Relaxed structures: I-42d CdSnP2(110) on P4mm BaTiO3(110)

1 cell of CdSnP2(110) on 2 of BaTiO3(110), with [1-11] along [1-11]; the film is strained by −2.7% and −3.4% in the plane and +2.5% along its normal. The learned potential PET-MAD placed the film on the substrate, for up to three pairs of terminations. DFT then relaxed up to 6 Å on each side of the interface, with the rest of the substrate held and the rest of the film rigid, and the same atoms of each slab alone.

The interface (14 Ba, 11 Cd, 42 O, 22 P, 11 Sn and 14 Ti atoms), relaxed in r2SCAN+rVV10:
114
Lattice="4.0379 5.6231 0 -4.0379 5.6231 0 0 0 56" pbc="T T F"
O -2.065 7.019 6.513
O 1.973 7.019 6.513
Ba -0.002 5.618 7.534
Ba -0.002 11.241 7.534
O -0.074 2.929 7.696
O -0.074 8.552 7.696
Ti -1.979 8.215 7.777
Ti 2.059 8.215 7.777
O -2.082 4.353 9.02
O 1.956 4.353 9.02
O -2.053 7.079 9.184
O 1.985 7.079 9.184
Ba 0.016 2.79 10.533
Ti -1.935 5.542 10.49
Ti 2.103 5.542 10.49
O -0.091 5.612 10.488
O 3.947 5.612 10.488
Ba 0.016 8.413 10.533
O -2.063 4.217 11.916
O 1.974 4.217 11.916
O -2.064 7.029 11.916
O 1.974 7.029 11.916
Ti -1.951 2.812 13.321
O -0.085 2.812 13.321
Ba -4.025 5.623 13.321
Ba 0.013 5.623 13.321
Ti -1.951 8.435 13.321
O -0.085 8.435 13.321
O -2.063 4.217 14.727
O 1.974 4.217 14.727
O -2.064 7.029 14.727
O 1.974 7.029 14.727
Ba 0.013 2.812 16.133
Ti -1.951 5.623 16.133
O -0.085 5.623 16.133
Ti 2.087 5.623 16.133
O 3.953 5.623 16.133
Ba 0.013 8.435 16.133
O -2.063 4.217 17.539
O 1.974 4.217 17.539
O -2.064 7.029 17.539
O 1.974 7.029 17.539
Ti -1.951 2.812 18.945
O -0.085 2.812 18.945
Ba -4.025 5.623 18.945
Ba 0.013 5.623 18.945
Ti -1.951 8.435 18.945
O -0.085 8.435 18.945
O -2.07 7.072 20.346
O 1.971 7.058 20.334
O -2.061 4.238 20.39
O 1.981 4.244 20.395
Ba 0.02 2.83 21.72
Ba 0.018 8.458 21.725
Ti -1.932 5.58 21.777
Ti 2.11 5.614 21.766
O -0.098 5.655 21.768
O 3.94 5.663 21.774
O -2.042 7.114 23.145
O 1.968 7.13 23.07
O -2.099 4.41 23.262
O 1.95 4.405 23.299
Ti -1.927 2.706 24.44
O -0.081 2.915 24.402
Ti -1.947 8.392 24.406
O -0.101 8.577 24.469
Ba 0.019 0.094 24.837
Ba -0.007 5.739 24.768
O 1.949 7.166 25.776
O -2.129 7.338 25.941
P -0.285 4.129 27.458
P -0.317 9.684 27.614
Sn 1.652 2.679 27.792
Cd 1.785 8.23 27.852
Cd -0.293 5.186 29.737
Sn 3.771 5.304 29.777
P -2.287 6.756 29.752
P 1.731 6.719 29.863
Cd 1.756 2.462 31.934
Sn 1.744 8.105 31.939
P -0.247 9.583 31.896
P -0.291 3.946 31.971
P 1.724 6.763 34.043
Sn -0.267 5.29 34.08
Cd 3.762 5.28 34.071
P -2.267 6.748 34.114
Sn 1.75 2.478 36.215
P -0.248 3.937 36.183
Cd 1.744 8.094 36.225
P -0.297 9.574 36.254
P -2.314 6.763 38.327
Cd -0.276 5.28 38.355
Sn 3.771 5.29 38.364
P 1.771 6.748 38.398
Cd 1.744 2.471 40.508
P -0.297 3.951 40.538
Sn 1.75 8.101 40.499
P -0.248 9.56 40.467
Sn -0.267 5.29 42.648
Cd 3.762 5.28 42.639
P 1.724 6.763 42.611
P -2.267 6.748 42.682
Cd 1.74 8.132 44.742
Sn 1.753 2.49 44.762
P -0.241 3.974 44.798
P -0.307 9.608 44.823
P -2.291 6.732 46.839
Sn 3.728 5.347 46.946
P 1.696 6.782 46.925
Cd -0.281 5.201 47.104
Cd 1.665 2.857 48.636
Sn 1.828 8.546 48.662
P -0.249 9.793 49.17
P -0.312 4.125 49.482

The strained slab of I-42d CdSnP2(110) alone (11 Cd, 22 P and 11 Sn atoms), relaxed in r2SCAN+rVV10:
44
Lattice="4.0379 5.6231 0 -4.0379 5.6231 0 0 0 35.84" pbc="T T F"
P -0.234 4.125 6.775
P -0.293 9.803 7.106
Sn 1.666 2.939 7.632
Cd 1.829 8.494 7.641
Cd -0.232 5.18 9.167
Sn 3.815 5.349 9.325
P -2.212 6.77 9.345
P 1.759 6.742 9.434
P -0.23 9.611 11.444
Cd 1.773 2.498 11.537
P -0.283 3.974 11.486
Sn 1.752 8.123 11.516
Sn -0.252 5.29 13.638
Cd 3.778 5.281 13.629
P 1.739 6.764 13.601
P -2.251 6.748 13.671
P -0.232 3.937 15.74
Sn 1.765 2.478 15.773
Cd 1.759 8.095 15.782
P -0.281 9.575 15.811
Cd -0.26 5.281 17.913
Sn 3.786 5.29 17.922
P -2.299 6.764 17.885
P 1.787 6.748 17.955
P -0.232 9.56 20.024
Cd 1.759 2.471 20.066
P -0.281 3.952 20.095
Sn 1.765 8.101 20.057
Sn -0.252 5.29 22.206
Cd 3.778 5.281 22.197
P -2.251 6.748 22.239
P 1.739 6.764 22.169
Sn 1.769 2.491 24.319
Cd 1.756 8.133 24.3
P -0.225 3.974 24.355
P -0.291 9.609 24.381
P -2.276 6.732 26.396
Sn 3.744 5.347 26.504
P 1.711 6.782 26.483
Cd -0.265 5.202 26.662
Cd 1.681 2.857 28.193
Sn 1.844 8.547 28.219
P -0.233 9.794 28.727
P -0.296 4.126 29.039
